Relaxed surfaces of YCuIn (P-62m)

Miller indices refer to the conventional cell with roughly a = 7.4 Å, c = 3.9 Å. A slab's termination, or an adsorbate's site, needn't be the most stable one. Unless it was free, the lattice is the bulk crystal's, which may come from another functional.

A (11-21) slab (12 Cu, 12 In and 12 Y atoms), relaxed in r2SCAN with the first 18 atoms held:
36
Lattice="8.4321 0 0 -1.5413 8.29 0 0 0 24.7266" pbc="T T F"
Cu 5.999 0.455 10.343
Cu -0.65 5.981 10.343
Y 6.29 3.412 10.587
Y 2.205 6.807 10.587
In 3.523 1.65 11.03
In 0.979 3.765 11.03
Y 0.422 0.507 11.203
Cu 3.566 4.291 11.69
In 5.306 6.383 11.662
Cu 7.782 2.6 13.037
Cu 1.134 8.126 13.037
Y 5.529 0.663 13.28
Y -0.359 5.557 13.28
In 5.306 3.796 13.724
In 2.762 5.91 13.724
Y 2.205 2.652 13.896
In 0.198 0.239 14.356
Cu 5.35 6.436 14.383
Cu 6.087 3.771 7.911
Cu 2.595 6.673 7.911
Y 4.492 1.259 7.997
Y 0.417 4.647 7.997
In 7.686 1.539 8.237
In 0.108 7.838 8.237
Y 5.512 6.631 8.584
In 3.475 4.18 8.723
Cu 1.779 2.14 8.974
Cu 4.374 1.906 15.719
Cu 1.074 4.649 15.719
Y 7.267 2.771 16.02
Y 1.396 7.651 16.02
Y 3.964 4.769 16.498
In 7.054 5.908 16.537
In 4.519 8.015 16.537
Cu 0.223 0.268 16.994
In 1.901 2.287 17.005

A (20-21) slab (15 Cu, 15 In and 15 Y atoms), relaxed in r2SCAN with the first 16 atoms held:
45
Lattice="7.4876 0 0 3.7438 10.109 0 0 0 26.9427" pbc="T T F"
In 5.577 7.437 11.831
Y 5.954 4.246 12.625
Cu 7.488 1.689 12.66
In 4.699 1.364 13.049
In 8.443 6.376 13.1
Cu 7.488 8.924 13.074
Y 10.554 8.924 13.074
Y 2.21 3.494 13.524
Cu 3.744 6.05 13.489
In 1.834 0.303 14.318
Cu 7.488 4.664 15.147
Y 5.954 7.221 15.112
In 4.699 4.339 15.536
Cu 3.744 1.79 15.562
Y 6.811 1.79 15.562
In 8.443 9.351 15.587
Y 9.609 8.381 7.81
In 8.363 5.368 7.946
In 0.938 0.316 8.025
Cu 3.58 5.805 7.989
Cu 7.547 2.787 8.115
Y 3.041 2.789 8.154
Y 5.926 7.535 8.564
Cu 3.62 0.002 8.668
In 5.614 4.329 9.159
Y 5.965 1.183 10.07
Cu 3.749 8.719 10.126
In 8.428 3.37 10.603
Y 3.08 5.865 10.635
Cu 7.439 5.875 10.559
In 8.418 8.395 10.624
Cu 3.749 2.975 10.953
Y 2.205 0.465 11.077
Y 9.705 6.474 15.94
Cu 3.761 9.069 16.029
In 1.868 3.328 16.954
Y 2.209 0.126 17.581
Cu 7.441 7.581 17.618
Cu 3.832 4.822 18.012
Y 6.765 4.8 18.05
In 4.676 7.353 18.112
Cu 7.359 1.841 18.177
In 4.624 2.275 18.239
Y 9.639 9.439 18.403
In 9.42 6.256 19.115

A (0001) slab (9 Cu, 9 In and 9 Y atoms), relaxed in r2SCAN with the first 9 atoms held:
27
Lattice="7.4876 0 0 -3.7438 6.4844 0 0 0 24.994" pbc="T T F"
In 5.577 0 11.528
In 0.955 1.654 11.528
Cu 3.744 2.161 11.528
Cu 0 4.323 11.528
In -2.789 4.83 11.528
Cu 0 0 13.466
Y 3.067 0 13.466
Y -1.533 2.656 13.466
Y 2.21 3.829 13.466
In 5.633 0 7.623
In 0.928 1.607 7.623
In -2.816 4.878 7.623
Cu 3.744 2.161 7.762
Cu 0 4.323 7.762
Y 3.058 0 9.54
Y -1.529 2.648 9.54
Y 2.215 3.836 9.54
Cu 0 0 9.655
In 5.549 0 15.443
In 0.969 1.679 15.443
In -2.774 4.805 15.443
Cu 3.744 2.161 15.499
Cu 0 4.323 15.499
Cu 0 0 17.274
Y 2.987 0 17.269
Y -1.493 2.587 17.269
Y 2.25 3.898 17.269

A (10-11) slab (12 Cu, 12 In and 12 Y atoms), relaxed in r2SCAN with the first 14 atoms held:
36
Lattice="7.4876 0 0 3.7438 7.5554 0 0 0 28.311" pbc="T T F"
In 0.955 1.565 11.827
Cu 3.744 1.13 12.087
Y 3.067 3.98 12.642
Cu 7.488 3.98 12.642
Cu 3.744 6.83 13.197
In 8.443 6.395 13.457
Y 5.954 1.701 14.005
In 5.577 4.975 14.306
Y 2.21 0.694 14.607
In 8.443 3.555 15.155
Cu 3.744 3.12 15.415
Y 3.067 5.97 15.97
Cu 7.488 5.97 15.97
Cu 7.488 1.265 16.525
In 5.557 1.099 7.845
Y 5.956 4.314 8.153
In 4.614 7.195 8.561
Cu 7.426 6.828 8.882
Y 2.998 2.04 9.29
Cu 7.539 2.048 9.316
Cu 3.766 4.877 9.942
In 8.513 4.442 9.951
Y 9.697 7.244 10.702
In 5.571 2.928 10.965
Y 5.984 6.256 11.287
In 4.681 0.841 16.792
Y 5.968 3.717 17.265
In 5.578 7.037 17.636
Y 2.213 2.699 17.985
Cu 3.785 5.116 18.738
In 8.543 5.579 18.666
Y 6.759 0.424 19.239
Cu 3.734 0.424 19.332
Cu 7.278 3.29 19.615
In 4.638 2.761 20.097
Y 5.987 5.685 20.402
